Relaxed crystal structures

GdBe13 (Fm-3c), relaxed in r2SCAN+rVV10:
{"group": "Fm-3c", "cell": {"a": 10.207}, "sites": [["Gd", "8a", 0.25, 0.25, 0.25], ["Be", "8b", 0, 0, 0], ["Be", "96i", 0, 0.1137, 0.1763]]}

Be13Sb (Fm-3c), relaxed in r2SCAN+rVV10:
{"group": "Fm-3c", "cell": {"a": 10.258}, "sites": [["Sb", "8a", 0.25, 0.25, 0.25], ["Be", "8b", 0, 0, 0], ["Be", "96i", 0, 0.1102, 0.1772]]}

ZrBe13 (Fm-3c), relaxed in r2SCAN+rVV10:
{"group": "Fm-3c", "cell": {"a": 9.985}, "sites": [["Zr", "8a", 0.25, 0.25, 0.25], ["Be", "8b", 0, 0, 0], ["Be", "96i", 0, 0.1156, 0.1775]]}

CaBe13 (Fm-3c), relaxed in r2SCAN+rVV10:
{"group": "Fm-3c", "cell": {"a": 10.239}, "sites": [["Ca", "8a", 0.25, 0.25, 0.25], ["Be", "8b", 0, 0, 0], ["Be", "96i", 0, 0.1121, 0.1767]]}

NaBe13 (Fm-3c), relaxed in r2SCAN+rVV10:
{"group": "Fm-3c", "cell": {"a": 10.209}, "sites": [["Na", "8a", 0.25, 0.25, 0.25], ["Be", "8b", 0, 0, 0], ["Be", "96i", 0, 0.1107, 0.1779]]}

NaBe13 (Fm-3c), relaxed in r2SCAN:
{"group": "Fm-3c", "cell": {"a": 10.216}, "sites": [["Na", "8a", 0.25, 0.25, 0.25], ["Be", "8b", 0, 0, 0], ["Be", "96i", 0, 0.1106, 0.1778]]}

TiBe13 (Fm-3c), relaxed in r2SCAN+rVV10:
{"group": "Fm-3c", "cell": {"a": 9.874}, "sites": [["Ti", "8a", 0.25, 0.25, 0.25], ["Be", "8b", 0, 0, 0], ["Be", "96i", 0, 0.1161, 0.1783]]}

TiCuBe12 (Fm-3c), relaxed in r2SCAN+rVV10:
{"group": "Fm-3c", "cell": {"a": 10.039}, "sites": [["Ti", "8a", 0.25, 0.25, 0.25], ["Cu", "8b", 0, 0, 0], ["Be", "96i", 0, 0.1183, 0.181]]}

BaCu13 (Fm-3c), relaxed in r2SCAN+rVV10:
{"group": "Fm-3c", "cell": {"a": 11.545}, "sites": [["Ba", "8a", 0.25, 0.25, 0.25], ["Cu", "8b", 0, 0, 0], ["Cu", "96i", 0, 0.1146, 0.1794]]}

NaNiBe12 (Fm-3c), relaxed in r2SCAN+rVV10:
{"group": "Fm-3c", "cell": {"a": 10.36}, "sites": [["Na", "8a", 0.25, 0.25, 0.25], ["Ni", "8b", 0, 0, 0], ["Be", "96i", 0, 0.1119, 0.1782]]}

MgBe13 (Fm-3c), relaxed in r2SCAN+rVV10:
{"group": "Fm-3c", "cell": {"a": 10.079}, "sites": [["Mg", "8a", 0.25, 0.25, 0.25], ["Be", "8b", 0, 0, 0], ["Be", "96i", 0, 0.1127, 0.1778]]}

Be13Al (Fm-3c), relaxed in r2SCAN+rVV10:
{"group": "Fm-3c", "cell": {"a": 10.003}, "sites": [["Al", "8a", 0.25, 0.25, 0.25], ["Be", "8b", 0, 0, 0], ["Be", "96i", 0, 0.1134, 0.1786]]}

KBe13 (Fm-3c), relaxed in r2SCAN+rVV10:
{"group": "Fm-3c", "cell": {"a": 10.433}, "sites": [["K", "8a", 0.25, 0.25, 0.25], ["Be", "8b", 0, 0, 0], ["Be", "96i", 0, 0.1083, 0.1764]]}
